Relaxed structures: amorphous SiO2/HfO2 with an oxide layer of 75% Ta and 25% Rb

Each slab has the added oxide between SiO2 below and HfO2 above. Learned potentials melted, quenched and relaxed it. DFT then relaxed only its middle, for up to 12 steps.

A slab (Hf24O112Rb2Si24Ta6), relaxed in r2SCAN:
168
Lattice="10.5 0 0 0 10.5 0 0 0 30" pbc="T T F"
O 8.882 0.385 5.138
O 0.942 1.291 5.232
O 3.593 0.827 5.365
O 0.524 9.231 5.361
O 6.196 0.616 5.451
O 0.556 6.672 5.593
Si 10.387 0.167 5.718
O 7.774 2.646 5.931
O 2.601 3.229 5.874
Si 7.65 1.052 5.984
Si 2.325 1.642 5.974
O 9.667 4.363 6.09
O 2.803 8.039 6.097
Si 1.197 8.036 6.214
Si 4.857 0.524 6.349
O 5.389 7.23 6.28
O 7.023 5.058 6.354
Si 8.195 3.984 6.71
O 4.294 5.002 6.685
Si 0.125 5.529 6.659
Si 5.708 5.776 6.942
Si 4.173 8.086 6.958
Si 2.924 4.26 7.089
O 4.696 9.592 7.05
O 10.269 0.291 7.329
O 1.544 5.079 7.319
O 7.701 0.554 7.536
O 2.305 1.253 7.578
O 4.858 1.587 7.607
O 9.619 6.216 7.753
O 0.794 8.129 7.811
O 8.791 8.791 8.233
Si 8.999 10.402 8.239
O 8.339 3.732 8.307
Si 3.509 1.893 8.484
O 3.242 3.494 8.494
O 5.988 5.991 8.53
O 3.883 7.493 8.452
Si 9.894 7.629 8.489
Si 5.006 6.843 9.512
O 9.203 0.338 9.742
O 10.037 2.792 9.877
Si 8.733 3.778 9.888
O 3.507 1.431 10.026
O 10.135 7.559 10.083
O 8.992 5.313 10.248
Rb 6.386 0.977 10.27
O 5.685 8.134 10.276
Si 10.007 1.389 10.695
O 4.632 5.746 10.662
O 1.056 0.946 10.888
O 7.765 3.232 11.071
Si 9.98 6.278 11.059
Si 2.432 1.74 11.246
O 0.901 5.559 11.268
O 2.199 3.306 11.479
Si 5.502 8.508 11.874
O 9.141 1.227 12.038
O 4.882 9.989 12.033
Si 1.115 4.268 12.244
Si 4.955 5.899 12.28
O 10.262 3.439 12.443
O 9.331 6.682 12.483
O 4.467 7.448 12.488
O 2.982 1.099 12.601
O 6.529 5.903 12.692
O 6.885 8.459 12.688
Ta 8.42 2.841 13.012
O 4.117 4.919 13.219
Si 4.055 0.121 13.312
O 6.586 3.099 13.495
Ta 7.864 7.029 13.619
O 1.594 4.847 13.66
Rb 0.54 10.388 13.67
O 3.228 9.443 14.024
O 5.062 0.94 14.22
O 8.812 4.36 14.218
O 8.677 8.59 14.344
O 8.263 1.445 14.389
Si 2.988 5.273 14.367
O 3.14 6.855 14.654
Ta 6.204 2.194 15.196
Si 2.843 8.347 15.171
O 7.578 6.346 15.432
O 1.248 8.388 15.412
Hf 8.2 10.128 15.52
O 1.871 1.346 15.637
O 3.116 4.473 15.715
Ta 8.982 4.655 16.093
O 7.532 3.308 16.333
O 10.123 6.258 16.296
O 6.678 0.779 16.364
O 5.064 2.915 16.458
O 10.303 3.391 16.525
O 3.645 8.72 16.511
O 9.838 9.854 16.487
O 7.133 8.851 16.617
Ta 0.018 8.076 16.89
Ta 1.251 2.204 17.038
O 5.192 6.234 17.165
Hf 7.079 6.957 17.442
Hf 4.022 4.505 17.534
O 8.182 5.166 17.892
O 2.518 3.159 18.103
Hf 4.032 7.706 18.135
O 8.909 7.849 18.128
Hf 6.603 2.565 18.244
O 1.234 8.198 18.239
O 8.26 1.051 18.321
O 2.895 6.067 18.333
O 0.962 1.031 18.445
Hf 6.845 10.036 18.488
O 5.901 8.166 18.691
O 5.613 0.971 18.813
O 5.413 4.001 18.83
O 10.341 3.195 19.684
O 10.025 9.877 19.729
Hf 8.872 4.719 19.848
O 10.393 6.037 19.782
Hf 9.397 1.318 20.002
O 3.26 8.174 19.987
O 3.094 0.997 20.134
Hf 1.874 2.63 20.127
O 7.68 2.934 20.06
Hf 1.85 6.481 20.101
Hf 9.377 8.008 20.145
Hf 1.548 9.952 20.202
O 7.757 6.403 20.302
O 7.568 9.661 20.294
O 2.634 4.564 20.412
O 0.789 8.113 20.881
O 0.711 1.136 21.008
O 5.086 6.327 21.442
O 5.104 2.844 21.477
O 5.109 9.834 21.491
O 8.53 1.156 21.878
O 8.573 4.541 21.895
Hf 4.135 1.069 21.989
Hf 4.104 4.576 21.996
O 2.653 6.447 22.029
Hf 4.167 8.106 22.038
O 8.544 8.097 21.986
O 2.63 9.796 22.029
O 2.672 2.768 22.061
Hf 7.045 2.841 22.299
Hf 7.044 6.345 22.299
Hf 7.045 9.842 22.302
O 6.154 1.092 22.924
O 6.156 4.593 22.917
O 6.154 8.092 22.926
O 0.13 2.833 22.956
O 0.129 6.338 22.958
O 0.128 9.836 22.967
Hf 9.566 1.09 23.672
Hf 9.568 4.591 23.659
Hf 9.566 8.091 23.668
O 3.207 1.088 23.845
O 3.209 4.592 23.844
Hf 1.88 2.837 23.892
Hf 1.881 6.339 23.894
O 3.211 8.091 23.855
Hf 1.881 9.836 23.898
O 8.352 2.84 24.019
O 8.35 6.335 24.014
O 8.35 9.836 24.025
O 0.841 1.091 24.741
O 0.841 4.586 24.732
O 0.84 8.085 24.739

A slab (Hf24O112Rb2Si24Ta6), relaxed in r2SCAN:
168
Lattice="10.5 0 0 0 10.5 0 0 0 30" pbc="T T F"
O 8.595 2.858 5.324
O 0.786 3.398 5.501
O 10.207 0.818 5.589
O 5.875 2.416 5.646
O 2.65 5.409 5.663
O 3.262 2.797 5.799
Si 10.053 2.413 5.927
O 3.583 8.041 5.873
O 1.741 9.798 5.865
O 4.184 0.282 6.085
Si 7.246 3.088 6.226
Si 2.167 3.931 6.204
Si 4.482 1.883 6.33
O 9.866 8.601 6.283
O 5.073 6.066 6.437
Si 0.245 10.005 6.399
O 7.181 4.684 6.508
Si 3.532 6.531 6.477
O 7.477 7.368 6.474
Si 3.209 9.513 6.46
Si 6.567 6.095 7.011
Si 8.673 8.107 7.307
O 10.048 2.59 7.537
O 7.49 2.323 7.635
O 2.063 4.099 7.838
O 4.572 2.184 7.919
O 2.935 6.519 7.997
O 0.291 10.341 7.989
O 3.147 9.309 8.063
O 8.343 9.506 8.102
Si 8.811 2.454 8.557
O 6.499 6.269 8.632
O 8.938 7.068 8.576
Si 2.335 5.307 8.909
Si 9.527 10.202 8.999
O 4.808 0.286 9.39
O 8.851 1.075 9.388
Si 4.924 1.865 9.486
Si 3.647 9.701 9.547
Si 7.739 6.727 9.629
O 9.148 3.484 9.719
O 0.901 5.535 9.668
O 3.532 5.18 10.018
O 6.398 2.206 10.097
O 9.804 9.284 10.277
O 2.335 10.288 10.304
O 4.554 8.645 10.393
O 7.079 7.884 10.524
O 8.636 5.816 10.624
O 3.886 2.335 10.677
O 0.448 1.688 10.895
Si 10.27 5.673 10.865
Si 9.778 2.837 11.099
Si 6.005 8.91 11.165
O 6.776 10.356 11.21
Si 7.053 1.448 11.415
Si 1.403 0.459 11.451
O 0.189 7.113 11.539
Si 3.858 5.096 11.61
O 10.335 4.248 11.734
Si 10.139 8.643 11.741
O 8.547 2.027 11.782
O 5.296 4.42 12.003
O 2.65 4.08 12.119
Si 3.209 2.556 12.152
O 0.739 9.731 12.268
O 2.309 1.281 12.497
O 3.794 6.463 12.492
O 6.284 1.931 12.738
O 5.627 8.518 12.686
O 8.923 8.652 12.801
O 3.961 2.639 13.619
Ta 5.967 3.549 13.715
Ta 5.079 7.096 13.839
O 10.063 6.578 14.258
O 6.954 6.949 14.286
O 7.535 4.071 14.501
O 5.162 5.22 14.523
Ta 8.76 7.708 14.506
Rb 1.905 5.708 14.803
O 4.171 7.946 15.192
Si 3.914 2.344 15.26
O 5.526 2.561 15.396
O 3.137 1.02 15.671
O 9.125 9.01 15.83
O 3.266 3.637 15.993
Hf 6.919 5.332 16.118
O 8.339 6.678 16.39
O 6.556 9.119 16.808
O 5.499 6.402 16.968
Hf 4.817 8.312 17.165
Rb 7.324 1.669 17.334
O 0.902 9.969 17.322
Ta 2.354 0.604 17.471
O 1.365 2.409 17.51
Ta 8.211 8.405 17.493
Ta 2.84 3.76 17.875
O 7.03 4.565 17.896
O 1.792 5.319 17.861
O 3.738 9.847 17.887
O 3.788 1.919 18.278
O 8.537 9.721 18.749
O 7.153 7.502 18.842
O 9.799 7.614 18.797
O 4.348 4.511 18.856
O 4.448 7.433 18.959
Hf 5.934 5.877 19.099
O 10.014 4.294 19.154
Hf 0.236 9.619 19.291
O 1.809 0.606 19.471
O 9.689 0.988 19.473
Hf 0.444 2.47 19.492
Hf 0.658 6.145 19.468
O 6.171 0.628 19.626
O 1.649 8.13 19.702
O 2.199 3.408 19.776
Hf 4.333 0.829 20.046
Hf 7.968 0.513 20.624
O 7.632 2.55 20.631
O 7.387 5.778 20.578
Hf 3.386 7.717 20.647
Hf 8.643 4.179 20.74
O 2.226 5.889 20.707
Hf 8.375 7.733 20.69
Hf 3.597 4.332 20.82
O 4.206 9.517 21.004
O 4.536 2.522 21.127
O 4.78 6.008 21.079
O 9.935 6.101 21.121
O 9.864 9.324 21.096
O 7.238 9.22 21.157
O 10.233 2.81 21.276
O 3.478 0.743 22.816
O 8.729 0.748 22.81
O 3.475 4.246 22.814
O 8.723 4.248 22.811
O 3.477 7.746 22.817
O 8.726 7.74 22.814
O 0.754 0.741 23.012
O 6.006 0.743 23.003
O 0.752 4.243 23.017
O 6.002 4.242 23.004
O 0.754 7.736 23.015
O 6.004 7.743 23.005
Hf 4.888 2.492 23.295
Hf 10.14 2.492 23.298
Hf 4.888 5.992 23.294
Hf 10.138 5.989 23.304
Hf 4.888 9.493 23.298
Hf 10.141 9.49 23.297
Hf 2.225 0.74 24.402
Hf 7.475 0.743 24.394
Hf 2.226 4.24 24.403
Hf 7.472 4.242 24.395
Hf 2.226 7.739 24.404
Hf 7.473 7.741 24.396
O 1.077 2.491 24.828
O 3.519 2.491 24.768
O 6.325 2.492 24.821
O 8.767 2.494 24.767
O 1.079 5.989 24.835
O 3.522 5.992 24.771
O 6.326 5.993 24.82
O 8.767 5.991 24.775
O 1.077 9.488 24.827
O 3.519 9.494 24.774
O 6.327 9.493 24.822
O 8.767 9.495 24.764

A slab (Hf24O112Rb2Si24Ta6), relaxed in r2SCAN:
168
Lattice="10.5 0 0 0 10.5 0 0 0 30" pbc="T T F"
O 2.804 2.815 5.428
O 8.186 3.61 5.409
O 4.209 0.537 5.638
O 5.684 2.677 5.575
O 0.268 4.088 5.748
O 9.304 6.249 5.665
O 7.726 0.898 5.793
O 0.856 7.983 5.85
Si 4.201 2.12 6
Si 7.235 2.443 6.083
Si 9.264 4.665 6.082
O 8.827 8.846 6.092
O 6.186 9.282 6.071
O 3.549 8.567 6.158
Si 1.425 3.113 6.319
Si 9.853 7.605 6.402
Si 4.667 9.713 6.459
Si 7.643 9.903 6.484
O 0.707 1.694 6.713
Si 2.077 8.446 6.834
O 1.689 9.894 7.438
O 4.124 2.274 7.606
O 8.797 4.752 7.637
O 7.365 2.613 7.706
O 1.978 3.761 7.704
Si 0.971 0.713 7.996
O 10.065 7.369 8.028
O 4.688 10.034 8.048
O 2.145 7.383 8.066
O 7.71 10.076 8.095
Si 2.926 2.761 8.573
Si 7.881 3.848 8.623
O 10.11 0.345 8.759
O 1.993 1.491 9.003
Si 0.854 7.152 9.031
O 6.594 4.629 9.201
Si 8.778 10.07 9.32
Si 4.811 10.099 9.662
O 3.479 3.623 9.782
O 0.898 5.752 9.817
O 8.566 8.476 9.772
O 8.748 3.326 9.904
O 6.21 9.454 10.016
O 0.821 8.342 10.132
O 6.333 6.931 10.338
O 4.858 1.086 10.384
O 3.726 9.223 10.511
Si 6.424 5.368 10.636
Si 7.136 8.283 10.552
O 8.535 0.26 10.791
Si 3.706 4.057 11.306
Si 8.849 3.894 11.433
O 5.092 4.874 11.384
Si 0.987 5.441 11.415
O 7.781 5.126 11.494
Si 0.73 8.348 11.744
O 10.363 4.349 11.756
O 2.451 4.915 11.828
Si 4.752 1.428 11.994
O 7.447 8.639 12.095
Si 3.525 9.228 12.141
O 3.792 2.72 12.204
O 0.725 6.805 12.242
Si 8.543 9.854 12.177
O 9.969 9.117 12.313
O 1.928 9.204 12.374
O 8.466 2.872 12.606
O 4.053 0.164 12.704
O 6.128 1.77 12.761
O 4.146 8.04 13.011
O 8.346 0.189 13.491
Si 7.211 2.66 13.612
O 6.564 4.076 14.067
O 5.931 9.304 14.597
Rb 0.574 10.384 14.683
O 5.208 6.279 14.914
O 7.606 1.962 15.02
Ta 4.642 8.038 14.952
Hf 7.373 10.402 15.246
O 2.964 8.94 15.405
Ta 6.604 5.077 15.717
O 8.748 9.166 15.828
O 7.777 6.606 15.965
Rb 2.974 3.073 16.276
O 8.041 4.053 16.447
O 9.959 1.72 16.57
O 5.41 4.444 16.938
O 4.852 8.22 16.914
O 4.301 0.737 16.994
O 6.883 0.774 17.021
O 1.676 0.296 17.146
Ta 8.267 2.262 17.121
Ta 8.736 7.768 17.102
O 0.093 7.869 17.216
Ta 3.25 9.707 17.161
O 7.689 8.753 18.315
Hf 0.339 1.079 18.473
O 8.755 0.96 18.638
O 6.797 2.758 18.612
O 2.328 8.764 18.605
Hf 5.472 1.133 18.73
O 1.402 2.883 18.699
O 9.308 3.266 18.653
O 6.812 6.164 18.695
O 4.245 2.77 18.848
O 9.464 6.383 18.794
O 1.513 6.148 18.875
O 4.32 6.182 18.89
O 4.602 9.715 18.925
Hf 5.592 7.81 19.04
Hf 5.575 4.484 19.098
O 10.313 9.644 19.137
Ta 0.489 7.842 19.249
Hf 0.323 4.527 19.28
O 1.834 0.777 20.015
O 6.91 0.731 20.249
Hf 8.409 9.815 20.187
Hf 8.176 2.534 20.275
Hf 2.853 2.606 20.317
Hf 2.966 6.15 20.387
Hf 8.088 6.223 20.367
Hf 3.062 9.668 20.395
O 7.06 4.389 20.515
O 7.01 8.006 20.532
O 1.799 4.397 20.672
O 9.596 7.882 20.748
O 4.245 0.974 20.753
O 4.317 4.458 20.782
O 9.583 4.536 20.83
O 1.728 7.918 20.759
O 4.318 7.909 20.756
O 9.546 1.037 20.873
O 3.16 2.691 22.451
O 8.411 2.699 22.454
O 3.166 6.197 22.45
O 8.414 6.195 22.456
O 3.164 9.702 22.454
O 8.415 9.695 22.455
O 5.689 2.694 22.648
O 0.442 6.195 22.644
O 5.693 9.696 22.645
O 0.439 2.696 22.651
O 5.692 6.197 22.652
O 0.441 9.695 22.652
Hf 4.574 0.944 22.938
Hf 9.827 0.945 22.939
Hf 4.578 4.445 22.934
Hf 9.825 4.446 22.939
Hf 4.579 7.947 22.936
Hf 9.827 7.944 22.939
Hf 1.912 2.694 24.038
Hf 7.16 2.694 24.038
Hf 1.913 6.194 24.034
Hf 7.164 6.195 24.041
Hf 1.913 9.695 24.04
Hf 7.162 9.695 24.038
O 3.206 0.947 24.414
O 8.454 0.948 24.409
O 3.207 4.444 24.404
O 8.457 4.447 24.414
O 3.207 7.947 24.406
O 8.457 7.945 24.412
O 0.764 0.946 24.466
O 6.013 0.945 24.465
O 0.766 4.448 24.464
O 6.015 4.445 24.463
O 0.766 7.942 24.465
O 6.016 7.949 24.466

A slab (Hf24O112Rb2Si24Ta6), relaxed in r2SCAN:
168
Lattice="10.5 0 0 0 10.5 0 0 0 30" pbc="T T F"
O 7.322 1.73 5.449
O 6.641 9.567 5.529
O 9.236 10.458 5.558
O 7.495 7.1 5.715
O 0.609 8.67 5.674
O 7.77 4.581 5.767
O 1.306 0.767 5.918
Si 7.697 0.242 6.002
O 10.034 6.24 5.981
O 4.83 7.526 6.117
O 2.22 6.694 6.175
Si 0.179 10.134 6.213
Si 6.352 8.117 6.261
O 3.028 2.708 6.388
Si 7.357 3.101 6.356
Si 8.454 5.959 6.357
O 4.219 4.967 6.477
Si 0.727 7.261 6.475
Si 3.73 6.478 6.742
O 5.844 3.1 6.973
Si 1.938 1.7 7.09
Si 4.263 3.494 7.144
O 8.655 2.882 7.285
O 7.672 0.173 7.636
O 6.643 8.289 7.844
O 0.143 10.117 7.843
O 0.671 2.4 7.891
O 8.443 6.073 7.991
O 0.541 7.594 8.075
O 2.887 0.908 8.176
O 3.634 6.554 8.339
Si 9.725 2.888 8.472
Si 7.491 9.409 8.645
O 3.903 3.24 8.736
Si 0.024 8.908 8.924
O 10.012 4.357 9.107
O 8.92 8.889 9.17
Si 3.47 1.808 9.391
Si 8.96 5.546 9.442
O 9.358 1.868 9.685
O 4.753 1.03 9.92
Si 3.464 6.522 9.926
O 6.675 9.787 9.978
O 1.864 6.194 10.168
O 0.876 8.925 10.268
O 9.567 6.734 10.378
O 2.338 2.052 10.521
O 7.851 4.901 10.49
Si 6.022 0.532 10.744
O 4.447 5.609 10.798
O 3.273 7.985 10.76
O 7.076 1.754 10.889
Si 1.667 7.65 10.926
Si 8.679 1.746 11.146
O 9.077 0.413 11.946
O 9.027 3.078 12.024
Si 8.242 4.489 12.027
Si 9.728 7.031 11.982
Si 2.464 2.459 12.087
O 5.579 0.108 12.243
O 0.814 7.227 12.241
O 4.093 2.317 12.38
O 2.17 4.02 12.388
Hf 3.765 5.127 12.63
O 8.976 8.336 12.59
O 9.144 5.685 12.699
O 6.973 4.378 13.023
O 1.703 1.544 13.119
O 0.646 9.729 13.056
Si 9.534 9.831 13.08
Si 4.859 1.154 13.245
O 3.217 6.588 13.673
O 5.99 2.046 14.025
O 3.848 0.343 14.188
Si 6.134 3.665 14.22
O 4.714 4.378 14.197
Ta 1.939 10.382 14.287
O 9.081 10.197 14.579
O 2.223 8.693 14.983
O 5.532 7.776 15.294
Rb 8.137 6.592 15.363
Hf 3.594 7.283 15.531
O 1.064 0.749 15.665
Rb 2.06 3.491 15.659
O 6.798 3.7 15.698
O 6.297 0.305 15.868
Hf 9.786 0.247 16.453
Ta 6.262 2.03 16.646
Ta 5.851 9.15 16.631
O 4.402 2.142 16.7
O 3.398 5.744 16.82
O 3.917 8.785 16.915
O 8.429 1.732 17.001
O 7.537 8.641 17.105
O 10.092 9.064 17.271
O 0.099 0.994 18.344
O 6.143 1.758 18.49
O 2.526 3.663 18.488
O 5.532 9.84 18.457
O 4.967 4 18.62
O 7.718 6.662 18.642
O 2.868 0.249 18.677
O 7.801 3.722 18.684
O 10.175 3.736 18.725
Ta 3.619 5.471 18.744
O 10.151 6.762 18.73
O 4.957 7.002 18.66
O 2.467 7.223 18.688
Hf 3.809 2.07 18.779
Hf 8.875 8.489 18.752
O 8.305 0.092 19.014
Ta 8.93 1.97 18.997
Hf 3.684 8.863 18.993
Ta 8.9 5.263 19.297
Hf 1.179 0.28 20.038
Hf 6.545 0.08 20.122
Hf 1.169 3.638 20.137
Hf 6.269 3.56 20.151
O 2.253 5.394 20.235
Hf 6.267 7.028 20.189
Hf 1.084 7.234 20.154
O 2.276 1.971 20.349
O 7.422 8.704 20.277
O 10.189 8.884 20.39
O 2.162 9.002 20.391
O 7.619 1.944 20.499
O 4.935 1.893 20.562
O 10.208 1.9 20.593
O 4.913 5.38 20.618
O 4.924 8.815 20.646
O 7.539 5.273 20.657
O 10.226 5.322 20.703
O 0.847 0.121 22.277
O 6.096 0.121 22.267
O 0.845 3.619 22.274
O 6.094 3.624 22.267
O 0.847 7.125 22.273
O 6.095 7.121 22.265
O 3.568 0.125 22.459
O 8.821 0.122 22.467
O 3.564 3.622 22.459
O 8.819 3.623 22.466
O 3.569 7.123 22.466
O 8.817 7.125 22.461
Hf 4.684 1.874 22.746
Hf 4.682 5.372 22.748
Hf 4.685 8.874 22.746
Hf 9.936 1.873 22.758
Hf 9.932 5.375 22.752
Hf 9.937 8.873 22.757
Hf 2.103 0.122 23.858
Hf 7.348 0.121 23.853
Hf 2.098 3.621 23.856
Hf 7.345 3.622 23.853
Hf 2.098 7.122 23.857
Hf 7.345 7.122 23.852
O 0.804 1.874 24.234
O 6.052 1.875 24.22
O 0.8 5.376 24.225
O 6.048 5.373 24.224
O 0.806 8.871 24.232
O 6.052 8.873 24.221
O 3.248 1.872 24.275
O 8.493 1.872 24.279
O 3.243 5.368 24.277
O 8.491 5.375 24.276
O 3.249 8.876 24.276
O 8.494 8.87 24.28

A slab (Hf24O112Rb2Si24Ta6), relaxed in r2SCAN:
168
Lattice="10.5 0 0 0 10.5 0 0 0 30" pbc="T T F"
O 2.17 0.05 5.43
O 9.89 1.242 5.39
O 4.675 0.869 5.455
O 7.197 1.579 5.633
O 4.207 8.718 5.792
O 5.341 3.475 5.911
Si 0.76 0.581 6.083
Si 3.661 10.243 6.06
Si 5.706 1.906 6.175
O 4.379 6.017 6.169
O 2.787 3.875 6.272
Si 8.631 1.666 6.383
Si 4.265 4.461 6.624
Si 4.683 7.5 6.782
O 0.191 9.733 6.79
O 0.354 4.46 6.94
O 1.183 1.843 7.008
O 8.65 3.185 6.972
O 6.298 7.531 7.044
Si 1.56 3.396 7.219
O 8.454 5.859 7.347
O 8.646 0.603 7.625
Si 9.352 4.511 7.576
O 3.704 10.429 7.685
O 5.608 1.663 7.792
Si 7.62 7.162 7.931
O 8.622 8.437 7.928
Si 9.533 9.768 7.932
O 3.813 7.754 8.138
O 4.452 4.374 8.249
Si 4.726 0.668 8.715
O 2.054 3.38 8.765
O 9.582 4.357 9.172
Si 3.26 4.294 9.344
O 2.602 5.767 9.417
O 10.18 9.993 9.373
O 7.144 6.852 9.457
O 5.638 10.069 9.497
Si 3.368 7.174 9.567
O 3.809 1.389 9.819
O 0.084 6.73 10.033
O 2.288 8.141 10.298
Si 10.107 5.22 10.454
O 4.663 6.873 10.465
O 3.957 3.872 10.711
Si 6.237 6.942 10.809
O 1.585 0.416 10.901
Si 0.069 10.399 10.865
Si 0.945 7.637 11.073
Si 5.646 9.876 11.126
Si 3.114 0.779 11.151
O 0.817 4.456 11.26
O 9.558 1.032 11.445
O 6.361 8.452 11.473
O 9.063 5.585 11.63
O 4.054 10.008 11.602
O 0.148 8.949 11.651
O 6.382 0.65 11.78
O 6.578 5.683 11.782
Si 3.807 3.388 12.238
O 3.069 1.932 12.277
O 1.376 6.734 12.374
O 8.217 3.37 12.525
Si 7.881 5.058 12.598
Si 9.179 1.989 12.724
Si 1.414 5.12 12.655
O 5.224 3.083 12.931
O 2.89 4.517 12.947
Ta 6.294 1.557 13.507
O 0.116 2.196 13.454
O 8.203 1.122 13.688
O 0.481 4.692 13.902
O 7.803 5.72 14.073
Rb 1.879 9.239 14.155
O 5.517 0.186 14.397
Si 0.414 3.24 14.681
O 5.265 6.759 15.018
O 6.717 2.679 15.051
O 2.263 6.566 15.239
O 8.602 8.152 15.478
O 1.74 3.011 15.55
O 9.552 3.253 15.567
Ta 7.023 6.881 15.591
O 3.729 8.781 16.045
O 9.377 0.615 16.153
Ta 8.073 2.141 16.208
Rb 10.312 5.831 16.338
Ta 3.662 6.802 16.263
O 4.133 1.38 16.429
Hf 5.092 10.126 16.385
O 4.078 4.929 16.732
O 0.659 8.682 16.737
Ta 9.439 9.332 16.721
Hf 3.331 3.088 16.811
O 6.319 8.373 16.816
O 6.899 0.72 16.999
O 7.192 5.711 16.951
O 7.509 3.135 17.644
O 2.982 7.133 18.126
O 8.515 8.716 18.212
O 2.389 2.68 18.5
O 5.064 10.072 18.533
O 10.293 2.612 18.609
O 4.961 3.136 18.555
O 0.172 6.784 18.71
O 2.345 10.302 18.717
O 10.395 10.264 18.676
Hf 6.427 4.717 18.76
Hf 1.387 8.335 18.762
Hf 6.314 1.489 18.904
O 5.618 6.622 18.884
Hf 6.53 8.514 18.979
Ta 1.111 1.308 19.208
O 8.213 5.105 19.53
O 7.338 10.465 19.715
O 7.352 2.73 20.033
Hf 3.918 6.601 20.116
Hf 3.679 3.218 20.235
Hf 9.242 3.278 20.174
O 2.806 4.968 20.151
Hf 9.448 6.569 20.214
Hf 9.113 9.816 20.238
Hf 3.774 10.106 20.225
O 7.954 8.016 20.422
O 2.71 8.291 20.352
O 5.017 1.337 20.566
O 2.404 1.434 20.649
O 5.3 4.762 20.61
O 5.204 8.507 20.637
O 10.237 1.293 20.703
O 0.069 8.398 20.656
O 10.409 4.829 20.767
O 4.037 3.098 22.338
O 9.287 3.092 22.334
O 4.029 6.607 22.342
O 9.281 6.602 22.335
O 4.027 10.105 22.339
O 9.278 10.102 22.332
O 1.315 3.099 22.526
O 6.564 3.1 22.526
O 1.307 6.601 22.533
O 6.556 6.603 22.536
O 1.306 10.103 22.533
O 6.555 10.101 22.534
Hf 0.193 1.351 22.818
Hf 5.443 1.352 22.821
Hf 0.198 4.847 22.817
Hf 5.447 4.849 22.822
Hf 0.192 8.352 22.819
Hf 5.441 8.353 22.827
Hf 2.78 3.099 23.92
Hf 8.032 3.097 23.917
Hf 2.778 6.602 23.924
Hf 8.031 6.599 23.919
Hf 2.776 10.103 23.923
Hf 8.028 10.1 23.919
O 9.321 1.346 24.292
O 1.629 1.355 24.348
O 4.071 1.352 24.295
O 6.881 1.353 24.347
O 1.635 4.849 24.346
O 6.887 4.848 24.347
O 9.326 4.846 24.285
O 4.075 4.851 24.291
O 1.629 8.352 24.346
O 4.07 8.357 24.299
O 6.882 8.351 24.349
O 9.322 8.352 24.29
